Relaxed structures from a DFT study of gaseous VMe; name: methylvanadium

They can include metastable forms and fragments. An ion may have rearranged or come apart. Learned potentials proposed many of the starting structures.

The neutral form of VMe (1 C, 3 H and 1 V atoms, quintet), relaxed in ωB97X-D3(BJ):
5
pbc="F F F"
V -1.855 0.38 -0.325
C 0.168 -0.036 0.029
H 0.33 -0.446 1.035
H 0.571 -0.767 -0.686
H 0.787 0.869 -0.053

The anion of VMe (1 C, 3 H and 1 V atoms, charge -1, quartet), relaxed in ωB97X-D3(BJ):
5
pbc="F F F"
V -1.902 0.374 -0.337
C 0.175 -0.036 0.03
H 0.344 -0.443 1.042
H 0.589 -0.77 -0.682
H 0.794 0.874 -0.054
